Relaxed structures from a DFT study of an O vacancy in a stack of amorphous Al2O3 between TaN(001) electrodes with 4.8 more O per nm²

They can include metastable forms and reference structures, such as a clean host or a free molecule. Learned potentials proposed many of the starting structures, and made any amorphous part.

A periodic cell (Al74N65O122Ta65), relaxed in r2SCAN:
326
Lattice="11.2093 0 0 0 11.2093 0 0.498 0.6534 28.3626" pbc="T T T"
N 0.651 0.13 0.082
Ta 2.863 0.541 0.097
N 9.15 1.933 0.112
N 2.326 2.746 0.095
N 6.631 3.653 0.104
N 10.825 4.495 0.099
N 3.918 5.335 0.074
N 5.637 7.918 0.104
Ta 7.866 8.296 0.063
Ta 0.974 9.121 0.121
N 3.126 9.602 0.107
Ta 5.276 10.17 0.117
N 7.423 10.539 0.183
Ta 9.672 11.019 0.198
N 4.539 3.098 2.012
N 5.978 5.781 2.037
Ta 4.905 0.922 2.111
N 0.28 2.331 2.114
N 1.716 4.992 2.108
Ta 1.3 7.194 2.072
Ta 10.042 8.688 2.12
Ta 0.338 0.229 2.203
N 2.661 0.592 2.201
N 7.065 1.586 2.193
N 3.553 7.412 2.197
Ta 5.804 7.867 2.245
N 7.911 8.483 2.246
Ta 9.275 1.901 2.327
Ta 2.392 2.867 2.287
Ta 6.537 3.772 2.3
N 8.706 4.056 2.258
Ta 10.884 4.35 2.286
Ta 3.86 5.211 2.279
Ta 8.19 6.227 2.25
N 10.4 6.535 2.346
Ta 2.939 9.484 2.274
N 5.102 9.905 2.301
N 0.83 9.351 2.401
Ta 7.227 10.579 2.361
N 9.442 10.848 2.353
Ta 4.287 3.234 4.238
Ta 2.655 0.728 4.253
Ta 11.202 2.266 4.331
Ta 1.868 4.83 4.346
Ta 6.188 5.731 4.311
N 1.341 6.937 4.298
N 4.781 1.052 4.441
Ta 6.932 1.285 4.413
N 10.794 4.461 4.438
Ta 3.379 7.594 4.433
Ta 7.701 8.342 4.363
N 9.982 8.784 4.421
N 3.182 9.81 4.412
Ta 5.377 10.112 4.437
N 8.981 2.025 4.468
N 6.463 3.476 4.478
Ta 8.529 4.193 4.522
N 4 5.447 4.461
N 8.317 6.339 4.522
N 5.566 7.888 4.502
N 7.616 10.431 4.501
Ta 9.66 11.076 4.471
N 0.613 11.293 4.471
N 2.134 2.74 4.586
Ta 1.023 9.114 4.595
Ta 10.462 6.631 4.669
N 4.452 3.194 6.449
N 7.019 1.422 6.53
Ta 2.974 9.513 6.543
N 2.597 0.593 6.611
Ta 9.286 1.702 6.598
N 11.317 2.437 6.577
N 8.805 3.865 6.65
Ta 10.827 4.592 6.634
N 1.767 4.972 6.583
Ta 3.923 5.184 6.635
N 6.014 5.83 6.586
Ta 1.18 7.095 6.6
N 3.431 7.39 6.642
Ta 10.067 8.71 6.614
N 5.002 10.205 6.639
Ta 7.17 10.385 6.591
N 9.38 10.747 6.61
Ta 0.332 0.209 6.678
Ta 6.614 3.705 6.684
Ta 8.149 6.013 6.72
N 7.853 8.284 6.73
Ta 4.798 1.153 6.778
Ta 2.249 2.808 6.798
Ta 5.621 8.047 6.775
N 0.888 9.305 6.837
N 10.225 6.63 6.911
Ta 2.513 0.627 8.659
Ta 6.849 1.498 8.691
N 9.101 1.837 8.715
N 7.359 10.53 8.699
Ta 9.69 11.011 8.742
Ta 4.288 3.136 8.757
Ta 8.496 3.92 8.819
N 10.765 4.457 8.789
Ta 1.755 4.73 8.809
N 4.008 5.341 8.761
N 1.336 6.991 8.776
N 9.936 8.785 8.819
N 2.985 9.651 8.761
Ta 5.189 9.898 8.837
Ta 11.343 2.384 8.91
N 6.359 3.618 8.917
N 8.129 6.171 8.925
Ta 3.571 7.544 8.891
N 0.525 11.338 8.897
N 4.668 0.914 9.006
Ta 7.658 8.418 9.046
N 2.217 2.663 9.068
Ta 10.453 6.691 9.079
N 5.684 7.74 9.053
Ta 0.872 9.096 9.123
Ta 6.126 5.62 9.398
O 6.731 1.333 10.716
O 3.386 7.32 10.725
O 11.244 2.358 10.82
O 4.222 2.845 10.849
Al 4.972 1.054 10.948
O 8.551 3.494 10.88
O 1.793 4.834 10.899
O 7.98 8.825 10.858
O 0.838 9.223 10.928
O 4.947 10.325 10.903
O 9.751 11.213 10.87
O 10.528 6.312 10.951
O 6.127 5.355 11.202
Al 2.911 3.673 11.739
Al 8.875 9.982 11.801
Al 10.699 1.127 11.91
Al 7.895 1.875 11.922
Al 0.697 5.86 11.92
Al 9.665 3.904 12.216
Al 3.303 6.826 12.367
Al 4.282 9.679 12.396
O 4.417 0.947 12.676
Al 6.733 4.648 12.723
O 1.545 7.243 12.708
Al 0.902 9.187 12.707
O 2.6 10.104 12.684
O 7.956 11.272 12.702
O 9.522 2.184 12.784
O 2.186 2.477 12.789
O 6.641 2.834 12.848
O 3.465 5.07 12.821
O 10.144 9.273 12.825
O 4.512 7.956 12.936
Al 2.503 0.727 13.042
O 11.229 4.534 12.983
O 0.594 0.304 13.065
O 8.481 4.928 13.083
O 7.092 7.185 13.205
Al 5.48 1.896 13.811
Al 6.032 8.355 13.904
Al 8.44 6.457 13.967
O 5.175 9.993 13.992
O 5.766 4.938 14.199
Al 0.662 3.643 14.428
Al 7.953 11.098 14.444
Al 3.997 4.581 14.473
O 10.018 7.128 14.457
Al 9.936 9.001 14.577
O 0.605 9.284 14.648
O 7.88 9.261 14.586
O 2.803 0.468 14.839
O 4.288 2.777 14.769
O 6.629 1.021 14.874
Al 0.296 11.539 14.916
O 9.699 11.142 14.994
O 0.826 2.033 15.058
O 2.272 4.122 15.165
Al 3.977 10.397 15.265
Al 2.666 2.222 15.52
O 10.608 4.261 15.62
Al 6.063 6.031 15.561
O 3.988 6.102 15.578
O 7.836 6.199 15.583
O 5.803 7.881 15.638
Al 10.747 6.033 15.682
O 1.246 6.525 15.786
O 3.167 8.877 15.788
Al 1.49 8.325 15.865
Al 7.719 8.924 16.365
O 9.616 9.071 16.477
Al 6.367 0.741 16.625
Al 2.565 5.343 16.636
Al 4.259 7.734 16.646
O 7.7 10.737 16.703
O 4.852 11.029 16.668
O 0.342 11.184 16.698
Al 9.666 11.066 16.946
Al 9.702 3.482 17.021
O 8.099 4.107 17.101
O 9.91 6.385 17.176
O 9.634 1.737 17.294
O 2.555 1.897 17.265
O 6.076 5.541 17.264
O 3.975 4.262 17.359
Al 8.072 5.959 17.465
O 0.863 8.403 17.521
O 6.245 2.11 17.564
O 7.577 7.755 17.646
Al 10.351 7.987 17.722
Al 6.495 3.764 17.825
O 1.544 4.332 17.765
Al 1.549 0.525 17.901
O 3.161 6.832 17.873
O 4.954 8.786 18.002
Al 4.311 10.44 18.31
O 2.61 10.459 18.337
Al 2.985 3.274 18.448
O 10.195 3.951 18.699
Al 4.643 5.409 18.692
O 9.614 10.931 18.801
Al 1.853 7.686 18.863
Al 6.355 8.101 18.874
Al 10.018 1.469 19.032
Al 0.513 4.745 19.07
O 0.579 1.333 19.242
O 8.071 5.559 19.274
O 0.596 6.462 19.321
O 9.887 8.261 19.324
O 5.825 4.195 19.398
O 5.588 6.734 19.581
O 3.305 4.683 19.717
O 7.264 9.334 19.664
O 5.107 11.173 19.692
O 3.105 2.029 19.888
Al 9.016 9.697 20.036
Al 9.015 4.3 20.171
O 9.23 2.337 20.38
O 1.58 8.436 20.437
O 0.948 3.817 20.529
Al 6.596 5.52 20.531
Al 1.464 2.114 20.575
Al 11.046 7.657 20.597
Al 6.459 10.526 20.769
Al 4.383 1.185 21.025
O 8.186 10.994 21.089
O 10.071 5.359 21.266
O 7.602 4.263 21.363
Al 3.674 4.378 21.394
O 10.005 9.034 21.494
Al 8.727 1.297 21.726
O 4.978 5.529 21.712
O 5.935 0.688 21.847
O 7.683 6.854 21.819
O 5.882 9.16 21.86
Al 0.612 4.929 21.986
O 3.543 11.075 21.996
O 4.246 2.811 22.082
O 0.603 6.84 22.065
O 1.396 1.446 22.176
Al 1.762 8.196 22.323
O 10.169 0.614 22.541
O 2.366 4.942 22.539
Al 9.091 6.131 22.59
O 3.537 8.155 22.591
O 1.087 9.858 22.663
Al 6.878 8.024 22.837
Al 4.464 9.739 22.815
Al 10.534 10.083 22.755
O 7.726 2.085 22.954
O 11.145 3.569 22.962
Al 7.449 3.813 23.032
Al 4.379 6.615 22.95
Al 2.116 11.231 23.024
Al 11.198 1.863 23.318
Al 6.516 0.801 23.525
O 8.779 4.757 23.69
O 5.831 7.034 23.837
Al 4.547 3.053 23.851
O 9.824 7.179 23.863
O 5.994 4.136 23.96
O 7.808 8.83 24.062
O 5.623 10.353 24.073
O 1.589 7.836 24.33
O 5.144 1.528 24.431
O 3.884 5.712 24.387
O 3.195 10.304 24.363
O 1.078 0.81 24.538
Al 2.305 4.921 24.517
O 10.346 9.796 24.498
O 9.986 2.318 24.627
O 2.882 3.181 24.557
Al 10.229 4.098 24.553
O 0.486 5.255 24.574
O 7.798 11.434 24.674
Al 11.345 6.947 24.779
Al 5.549 5.549 25.085
Al 9.248 8.429 25.092
Al 7.01 9.939 25.283
Al 4.521 11.301 25.333
Al 2.506 8.93 25.358
Al 8.874 1.325 25.519
Al 2.081 1.998 25.574
Al 11.315 10.779 25.593
O 9.556 4.557 26.217
O 10.554 7.588 26.238
O 4.999 4.183 26.317
O 2.27 5.389 26.32
O 6.519 6.343 26.345
O 3.805 8.302 26.335
O 3.297 1.012 26.353
O 0.856 2.833 26.444
O 8.214 9.136 26.426
O 1.374 9.863 26.366
O 7.739 2.199 26.487
O 5.752 10.64 26.462
O 10.096 11.65 26.475
Ta 9.332 4.612 27.994
Ta 4.906 3.852 28.102
Ta 2.291 5.574 28.104
N 5.385 1.759 28.202
Ta 6.699 6.498 28.173
N 1.759 7.602 28.232
Ta 3.886 8.126 28.22
Ta 7.422 2.103 28.316
Ta 0.551 2.944 28.304
Ta 10.771 7.454 28.345
N 10.471 9.581 28.324
N 8.757 6.738 28.355

A periodic cell (Al74N65O122Ta65), relaxed in r2SCAN:
326
Lattice="11.2093 0 0 0 11.2093 0 0.498 0.6534 28.3626" pbc="T T T"
N 3.942 5.298 0.049
N 0.666 0.102 0.076
Ta 2.868 0.521 0.106
N 9.162 1.907 0.113
N 2.342 2.707 0.102
N 6.639 3.625 0.094
N 10.838 4.463 0.093
N 5.659 7.892 0.088
Ta 7.882 8.269 0.058
Ta 0.965 9.101 0.124
N 3.121 9.577 0.123
Ta 5.285 10.15 0.116
N 7.428 10.507 0.186
Ta 9.677 10.989 0.2
N 4.571 3.093 2.033
N 5.992 5.737 2.02
Ta 4.915 0.91 2.115
N 0.304 2.297 2.119
N 1.721 4.974 2.064
Ta 1.324 7.178 2.061
N 3.584 7.35 2.089
Ta 10.051 8.691 2.124
Ta 0.353 0.193 2.191
N 2.677 0.554 2.239
N 7.087 1.566 2.195
N 8.745 4.026 2.237
Ta 3.855 5.18 2.248
Ta 8.204 6.198 2.236
Ta 5.827 7.817 2.234
Ta 9.299 1.864 2.32
Ta 2.409 2.843 2.296
Ta 6.586 3.745 2.292
Ta 10.917 4.321 2.279
N 10.425 6.52 2.321
N 7.921 8.453 2.263
Ta 2.968 9.433 2.307
N 5.109 9.873 2.27
N 0.85 9.331 2.42
Ta 7.238 10.553 2.368
N 9.449 10.827 2.381
Ta 2.721 0.692 4.301
Ta 11.218 2.229 4.327
Ta 4.32 3.163 4.267
Ta 1.903 4.798 4.28
Ta 6.222 5.703 4.283
N 1.358 6.907 4.302
Ta 3.395 7.527 4.281
N 4.842 0.995 4.437
Ta 6.963 1.27 4.399
N 4.043 5.376 4.44
Ta 7.719 8.35 4.401
N 9.971 8.738 4.406
Ta 5.393 10.042 4.398
N 9.011 1.974 4.467
N 6.5 3.458 4.473
Ta 8.573 4.157 4.501
N 10.844 4.426 4.466
N 8.356 6.321 4.482
N 5.57 7.838 4.476
N 3.155 9.727 4.511
N 7.621 10.436 4.529
Ta 9.708 11.026 4.508
N 0.671 11.288 4.451
N 2.148 2.712 4.583
Ta 10.509 6.589 4.612
Ta 0.987 9.088 4.634
N 4.5 3.221 6.467
N 1.842 4.976 6.514
N 3.503 7.364 6.519
N 5.076 10.217 6.549
Ta 0.36 0.156 6.645
N 2.621 0.559 6.642
N 7.035 1.386 6.564
Ta 9.315 1.686 6.607
N 0.161 2.369 6.619
N 8.889 3.855 6.596
N 6.061 5.804 6.563
Ta 1.268 7.115 6.595
Ta 10.152 8.759 6.641
Ta 7.203 10.353 6.633
N 9.395 10.738 6.63
Ta 4.791 1.172 6.747
Ta 6.672 3.66 6.694
Ta 10.959 4.563 6.697
Ta 3.95 5.194 6.654
Ta 8.179 5.971 6.657
N 10.261 6.647 6.747
Ta 5.656 8.016 6.723
N 7.9 8.262 6.706
Ta 2.313 2.802 6.794
Ta 3.119 9.489 6.75
N 1.012 9.322 6.875
Ta 2.699 0.594 8.69
Ta 6.825 1.479 8.734
N 9.133 1.846 8.738
Ta 8.566 3.948 8.73
N 7.434 10.48 8.742
N 10.812 4.379 8.842
Ta 1.845 4.717 8.781
N 4.059 5.356 8.77
N 8.2 6.146 8.848
Ta 10.554 6.522 8.845
N 1.412 6.984 8.821
Ta 3.513 7.57 8.789
N 10.007 8.736 8.786
Ta 5.297 9.915 8.762
Ta 9.684 10.983 8.75
N 0.572 11.355 8.836
Ta 4.386 3.144 8.892
N 6.453 3.648 8.924
N 4.775 0.885 8.954
Ta 11.356 2.355 9.004
N 2.24 2.612 9.044
N 5.7 7.752 8.954
Ta 7.767 8.293 8.997
N 3.074 9.714 8.99
Ta 0.938 9.129 9.107
Ta 6.134 5.701 9.342
O 7.005 1.343 10.806
O 11.263 2.194 10.836
O 4.338 3.227 10.775
O 8.672 3.841 10.841
O 3.504 7.626 10.842
O 8.04 8.555 10.824
O 9.665 11.042 10.839
O 1.887 4.848 10.892
O 0.831 9.197 10.93
O 5.24 10.022 10.939
O 10.497 6.095 10.977
O 6.136 5.57 11.145
Al 3.017 3.732 11.747
Al 3.858 9.187 11.651
Al 6.127 11.32 11.734
Al 7.912 2.529 11.779
Al 8.833 9.783 11.764
Al 10.466 1.07 11.901
Al 9.658 4.81 11.938
Al 0.78 5.838 11.889
O 2.691 10.321 12.34
Al 3.277 6.791 12.417
O 2.461 2.349 12.627
O 4.935 0.98 12.721
O 9.246 1.971 12.716
O 1.591 7.105 12.721
Al 0.729 9.62 12.657
O 7.528 10.668 12.658
O 6.651 3.263 12.777
Al 6.647 5.151 12.827
O 10.093 9.195 12.812
Al 3.121 0.766 12.9
O 3.592 5.087 12.85
O 11.206 4.572 12.956
O 0.346 11.384 12.995
O 8.451 5.372 13.055
O 4.235 8.128 13.103
O 6.715 7.061 13.297
Al 5.687 2.208 13.838
Al 5.746 8.347 13.972
Al 8.33 6.868 14.059
Al 0.552 3.688 14.424
O 5.76 4.932 14.384
O 5.586 10.059 14.366
Al 3.982 4.613 14.548
O 10.032 7.19 14.514
Al 7.527 10.777 14.471
O 8.018 8.884 14.566
Al 9.946 9.063 14.604
O 0.625 9.358 14.599
O 2.995 0.484 14.69
O 4.295 2.824 14.744
Al 11.344 0.361 14.801
O 6.733 1.192 14.866
O 0.813 2.02 14.858
O 9.57 10.997 14.923
O 2.216 4.127 15.107
Al 4.106 10.455 15.31
Al 2.645 2.201 15.382
O 10.563 4.28 15.629
O 3.914 6.155 15.608
Al 6.031 6.064 15.674
Al 10.711 6.061 15.686
O 7.795 6.403 15.667
O 5.747 7.881 15.743
O 1.216 6.556 15.799
Al 1.492 8.373 15.815
O 3.18 8.955 15.799
Al 7.685 8.7 16.345
O 9.593 9.067 16.541
O 7.546 10.585 16.475
Al 6.384 0.792 16.596
Al 2.5 5.37 16.625
O 11.476 11.237 16.597
Al 4.189 7.782 16.712
O 4.822 11.173 16.753
Al 9.592 11.012 16.858
Al 9.642 3.476 16.991
O 8.072 4.172 17.045
O 9.549 1.726 17.226
O 2.473 1.921 17.151
O 9.9 6.389 17.21
O 3.916 4.275 17.328
O 6.042 5.523 17.333
Al 8.074 5.978 17.53
O 0.875 8.434 17.502
O 6.398 2.092 17.645
O 1.484 4.348 17.742
Al 10.373 7.995 17.735
Al 1.479 0.554 17.811
O 7.535 7.728 17.771
Al 6.529 3.768 17.878
O 3.127 6.841 17.905
O 4.879 8.835 18.063
O 2.553 10.528 18.32
Al 4.257 10.51 18.333
Al 2.918 3.27 18.388
O 10.145 3.919 18.679
Al 4.606 5.389 18.689
O 9.507 10.932 18.732
Al 1.822 7.691 18.863
Al 6.274 8.123 18.929
Al 9.942 1.461 18.966
Al 0.451 4.749 19.049
O 0.509 1.336 19.177
O 8.029 5.487 19.295
O 0.553 6.471 19.313
O 9.872 8.276 19.326
O 5.769 4.166 19.424
O 5.543 6.72 19.607
O 3.254 4.673 19.696
O 7.213 9.357 19.68
O 5.066 11.2 19.725
O 3.052 2.026 19.84
Al 8.97 9.702 20.014
Al 8.987 4.252 20.191
O 9.196 2.316 20.364
O 1.553 8.436 20.44
Al 1.409 2.095 20.522
O 0.898 3.807 20.503
Al 6.549 5.488 20.546
Al 11.018 7.671 20.6
Al 6.428 10.545 20.785
Al 4.35 1.188 21.019
O 8.164 10.995 21.091
O 10.039 5.33 21.268
O 7.569 4.236 21.381
Al 3.632 4.358 21.369
O 9.968 9.035 21.493
Al 8.711 1.29 21.726
O 4.941 5.497 21.717
O 7.658 6.836 21.821
O 5.91 0.696 21.867
O 5.857 9.158 21.866
Al 0.584 4.912 21.965
O 3.522 11.069 21.998
O 1.361 1.429 22.136
O 4.203 2.792 22.063
O 0.571 6.831 22.059
Al 1.74 8.182 22.319
O 10.148 0.604 22.545
O 2.334 4.925 22.527
Al 9.066 6.111 22.59
O 3.515 8.142 22.586
O 1.064 9.844 22.664
Al 6.853 8.012 22.832
Al 4.44 9.732 22.821
Al 10.51 10.075 22.751
Al 4.35 6.597 22.943
O 7.725 2.067 22.973
O 11.124 3.558 22.956
Al 7.434 3.791 23.047
Al 2.089 11.224 23.004
Al 11.188 1.853 23.304
Al 6.506 0.788 23.535
O 8.76 4.741 23.701
Al 4.525 3.027 23.828
O 5.805 7.016 23.829
O 9.807 7.157 23.865
O 5.968 4.112 23.953
O 7.79 8.808 24.062
O 5.612 10.339 24.078
O 1.577 7.818 24.325
O 5.129 1.514 24.436
O 3.861 5.693 24.382
O 3.184 10.287 24.359
O 1.077 0.795 24.521
O 2.867 3.156 24.545
Al 2.286 4.896 24.508
O 10.334 9.777 24.496
O 9.989 2.301 24.63
Al 10.218 4.08 24.551
O 0.473 5.234 24.581
O 7.79 11.413 24.682
Al 11.335 6.927 24.768
Al 5.528 5.528 25.069
Al 9.236 8.412 25.083
Al 2.499 8.91 25.35
Al 7 9.917 25.283
Al 4.512 11.281 25.332
Al 8.877 1.301 25.517
Al 2.079 1.973 25.571
Al 11.315 10.758 25.584
O 9.559 4.533 26.222
O 10.556 7.567 26.237
O 4.995 4.151 26.31
O 2.268 5.354 26.318
O 6.515 6.309 26.326
O 3.805 8.287 26.324
O 3.294 0.991 26.363
O 0.86 2.804 26.448
O 8.212 9.113 26.423
O 1.371 9.842 26.362
O 7.746 2.175 26.489
O 5.743 10.615 26.465
O 10.101 11.628 26.473
Ta 9.344 4.589 27.999
Ta 4.921 3.815 28.09
Ta 2.301 5.549 28.101
N 5.397 1.728 28.201
Ta 6.694 6.457 28.153
N 1.775 7.58 28.234
Ta 3.925 8.1 28.207
Ta 7.436 2.075 28.317
Ta 0.565 2.905 28.308
N 8.759 6.709 28.342
Ta 10.771 7.442 28.325
N 10.473 9.555 28.312

A periodic cell (Al74N65O123Ta65), relaxed in r2SCAN:
327
Lattice="11.2093 0 0 0 11.2093 0 0.498 0.6534 28.3626" pbc="T T T"
N 0.656 0.161 0.088
Ta 2.849 0.574 0.106
N 9.148 1.957 0.121
N 2.331 2.776 0.118
N 6.631 3.674 0.113
N 10.814 4.522 0.092
N 3.907 5.361 0.083
N 5.623 7.953 0.099
Ta 7.848 8.306 0.073
Ta 0.963 9.144 0.125
N 3.116 9.642 0.125
Ta 5.267 10.206 0.114
N 7.418 10.566 0.205
Ta 9.672 11.037 0.209
N 5.968 5.818 2.04
Ta 4.899 0.955 2.139
N 0.285 2.366 2.113
N 4.557 3.155 2.064
N 1.696 5.034 2.109
Ta 1.278 7.238 2.067
Ta 10.053 8.787 2.147
Ta 0.345 0.264 2.203
N 2.656 0.637 2.24
N 7.064 1.607 2.226
Ta 8.191 6.287 2.171
N 3.54 7.438 2.183
Ta 5.804 7.905 2.241
Ta 9.282 1.932 2.325
Ta 2.392 2.912 2.309
Ta 6.574 3.823 2.304
N 8.712 4.101 2.272
Ta 10.877 4.38 2.281
Ta 3.836 5.251 2.273
N 10.389 6.605 2.3
N 7.917 8.524 2.281
Ta 2.95 9.516 2.298
N 5.098 9.94 2.298
N 0.852 9.394 2.417
Ta 7.221 10.609 2.363
N 9.431 10.912 2.397
Ta 2.683 0.781 4.336
Ta 11.186 2.304 4.327
Ta 4.256 3.225 4.284
Ta 1.883 4.878 4.341
Ta 6.178 5.779 4.296
N 1.335 6.982 4.295
N 6.446 3.532 4.446
N 10.798 4.507 4.423
N 8.32 6.393 4.43
Ta 3.379 7.625 4.405
Ta 7.678 8.41 4.397
N 9.98 8.846 4.43
N 3.184 9.849 4.427
Ta 5.38 10.147 4.44
N 0.634 0.141 4.469
N 4.801 1.078 4.456
Ta 6.936 1.345 4.469
N 8.981 2.063 4.478
N 4.004 5.457 4.484
N 5.555 7.931 4.511
N 7.628 10.503 4.484
Ta 9.684 11.126 4.533
N 2.092 2.787 4.588
Ta 8.549 4.239 4.578
Ta 10.46 6.694 4.647
Ta 1.021 9.169 4.609
N 4.497 3.21 6.482
N 2.605 0.635 6.643
N 7.041 1.53 6.599
Ta 9.278 1.762 6.636
N 0.117 2.486 6.595
Ta 6.641 3.818 6.583
Ta 10.838 4.637 6.602
N 1.751 5.04 6.565
N 6.014 5.884 6.597
Ta 8.174 6.097 6.646
Ta 1.204 7.166 6.586
N 3.433 7.436 6.624
Ta 10.085 8.759 6.614
Ta 2.963 9.59 6.572
N 5.021 10.21 6.626
Ta 7.183 10.474 6.577
Ta 0.35 0.28 6.688
N 8.802 3.929 6.718
Ta 3.906 5.213 6.689
N 7.845 8.35 6.702
N 9.384 10.797 6.651
Ta 4.826 1.156 6.792
Ta 2.275 2.873 6.795
Ta 5.605 8.061 6.797
N 0.886 9.372 6.846
N 10.258 6.675 6.881
N 2.99 9.671 8.749
N 7.356 10.55 8.723
Ta 6.817 1.471 8.765
N 9.099 1.907 8.764
Ta 4.342 3.204 8.792
N 6.486 3.643 8.805
N 10.825 4.521 8.761
Ta 1.776 4.802 8.794
N 1.37 7.05 8.773
Ta 3.614 7.576 8.832
N 9.935 8.834 8.807
Ta 5.202 9.94 8.84
Ta 9.669 11.058 8.765
Ta 2.496 0.72 8.937
Ta 8.612 4.052 8.898
N 4.024 5.393 8.857
N 8.161 6.235 8.859
N 0.498 11.384 8.904
N 4.69 0.945 8.966
Ta 11.313 2.391 8.96
N 2.204 2.767 9.032
Ta 7.687 8.439 9.046
Ta 10.455 6.734 9.075
N 5.709 7.777 9.074
Ta 0.882 9.117 9.12
Ta 6.128 5.658 9.385
O 6.625 1.323 10.772
O 11.244 2.298 10.829
O 4.225 2.954 10.836
O 8.81 3.961 10.756
O 3.431 7.687 10.84
O 2.785 0.666 10.87
O 1.817 4.908 10.91
O 10.538 6.438 10.919
O 7.967 8.751 10.872
O 0.854 9.222 10.915
O 4.963 10.228 10.861
O 9.65 11.15 10.885
Al 4.719 1.004 10.988
O 6.137 5.347 11.163
Al 2.887 3.688 11.765
Al 3.937 9.17 11.814
Al 10.64 1.055 11.89
Al 0.618 5.833 11.919
Al 8.851 9.889 11.86
Al 7.668 1.568 12.189
Al 9.569 3.869 12.316
Al 3.226 6.745 12.368
O 9.345 2.108 12.613
Al 2.52 0.685 12.745
O 1.504 7.174 12.688
Al 0.898 9.172 12.716
O 2.64 9.922 12.721
O 4.453 1.014 12.756
O 6.63 2.898 12.842
Al 6.699 4.81 12.807
O 3.497 5.049 12.838
O 10.174 9.207 12.791
O 7.802 11.061 12.797
O 2.111 2.576 12.881
O 11.175 4.472 12.924
O 0.62 11.457 12.949
O 4.417 7.883 13.027
O 8.464 4.903 13.195
O 6.926 6.879 13.212
Al 5.413 2.038 13.831
Al 5.934 8.173 13.889
Al 8.44 6.485 14.015
O 5.494 9.915 14.193
Al 0.743 3.542 14.31
O 5.72 4.816 14.301
Al 7.175 10.67 14.43
Al 3.938 4.552 14.537
O 10.039 7.104 14.45
O 7.946 8.948 14.479
Al 9.927 9.091 14.576
O 0.653 9.251 14.619
O 2.704 0.387 14.715
O 6.495 1.088 14.841
O 4.206 2.767 14.843
Al 0.475 11.404 14.865
O 0.793 1.965 15.05
O 9.887 10.96 14.971
Al 3.973 10.371 15.123
O 2.23 4.13 15.169
Al 2.612 2.115 15.484
O 10.646 4.213 15.547
Al 6.052 5.93 15.623
Al 10.776 5.984 15.643
O 3.972 6.08 15.609
O 7.828 6.196 15.618
O 5.817 7.766 15.662
O 1.257 6.515 15.785
O 3.187 8.86 15.753
Al 1.504 8.308 15.858
Al 7.684 8.713 16.288
O 7.39 10.518 16.369
O 9.568 9.024 16.498
Al 6.262 0.712 16.574
Al 2.532 5.33 16.645
Al 4.243 7.714 16.638
O 4.694 11.081 16.628
O 0.478 11.094 16.698
Al 9.844 11.006 16.819
Al 9.77 3.424 16.951
O 8.156 4.041 17.075
O 9.708 1.674 17.218
O 9.94 6.319 17.161
O 2.545 1.844 17.255
O 3.95 4.237 17.348
O 6.108 5.412 17.296
Al 8.111 5.883 17.47
O 0.848 8.378 17.511
O 6.359 2.002 17.629
O 7.587 7.66 17.677
Al 10.338 7.939 17.7
O 1.531 4.298 17.767
Al 1.59 0.463 17.94
Al 6.589 3.668 17.867
O 3.141 6.835 17.871
O 4.972 8.77 17.972
Al 4.299 10.412 18.272
Al 2.963 3.236 18.417
O 2.607 10.381 18.443
O 10.21 3.89 18.675
Al 4.676 5.317 18.672
O 9.572 10.881 18.692
Al 1.849 7.692 18.854
Al 6.348 8.056 18.857
Al 10.002 1.412 18.967
Al 0.501 4.722 19.061
O 0.558 1.265 19.251
O 8.081 5.469 19.268
O 0.611 6.436 19.339
O 9.886 8.212 19.312
O 5.842 4.107 19.418
O 5.597 6.67 19.557
O 7.255 9.291 19.649
O 3.317 4.635 19.703
O 5.106 11.145 19.667
O 3.086 1.984 19.872
Al 9.009 9.665 19.975
Al 9.036 4.232 20.159
O 9.221 2.291 20.337
O 1.568 8.417 20.448
O 0.946 3.787 20.525
Al 6.606 5.462 20.514
Al 1.446 2.078 20.558
Al 11.044 7.637 20.588
Al 6.459 10.499 20.734
Al 4.378 1.148 20.988
O 8.189 10.975 21.035
O 10.078 5.314 21.259
O 7.622 4.233 21.373
Al 3.674 4.352 21.378
O 10.002 9.029 21.468
Al 8.714 1.271 21.693
O 4.981 5.497 21.711
O 5.929 0.651 21.833
O 7.695 6.832 21.807
O 5.887 9.14 21.852
Al 0.616 4.909 21.965
O 3.538 11.053 21.988
O 4.239 2.783 22.066
O 0.584 6.827 22.083
O 1.385 1.429 22.173
Al 1.756 8.185 22.307
O 10.152 0.604 22.536
O 2.37 4.935 22.531
Al 9.095 6.098 22.574
O 3.534 8.144 22.592
O 1.08 9.846 22.67
Al 10.525 10.072 22.734
Al 6.887 8.003 22.818
Al 4.471 9.725 22.794
O 7.721 2.056 22.939
Al 4.38 6.598 22.933
O 11.159 3.561 22.974
Al 7.451 3.787 23.035
Al 2.112 11.219 23.012
Al 11.188 1.85 23.307
Al 6.507 0.781 23.509
O 8.78 4.736 23.693
Al 4.543 3.034 23.823
O 5.839 7.012 23.821
O 9.805 7.16 23.867
O 5.992 4.114 23.967
O 7.797 8.825 24.054
O 5.608 10.334 24.079
O 1.588 7.833 24.337
O 5.138 1.515 24.419
O 3.884 5.714 24.386
O 3.178 10.318 24.372
O 1.068 0.811 24.541
Al 10.237 4.087 24.545
Al 2.307 4.92 24.504
O 10.334 9.79 24.488
O 9.98 2.308 24.627
O 2.888 3.18 24.556
O 0.49 5.248 24.593
O 7.781 11.43 24.68
Al 11.341 6.942 24.755
Al 5.551 5.55 25.069
Al 9.234 8.425 25.078
Al 6.999 9.93 25.279
Al 4.51 11.3 25.327
Al 2.489 8.942 25.353
Al 8.866 1.316 25.516
Al 2.076 1.998 25.564
Al 11.3 10.78 25.581
O 9.556 4.551 26.209
O 10.565 7.589 26.233
O 5.002 4.194 26.336
O 2.28 5.398 26.324
O 6.492 6.357 26.348
O 3.796 8.336 26.344
O 3.298 1.031 26.368
O 0.864 2.843 26.449
O 8.205 9.13 26.422
O 1.357 9.872 26.371
O 7.74 2.2 26.496
O 5.745 10.658 26.469
O 10.088 11.645 26.483
Ta 9.325 4.639 27.979
Ta 4.908 3.874 28.113
Ta 2.286 5.6 28.101
N 5.386 1.789 28.228
Ta 6.694 6.519 28.174
N 1.757 7.627 28.242
Ta 3.896 8.164 28.22
Ta 7.425 2.132 28.32
Ta 0.55 2.961 28.303
N 8.756 6.74 28.285
Ta 10.751 7.466 28.311
N 10.456 9.575 28.342
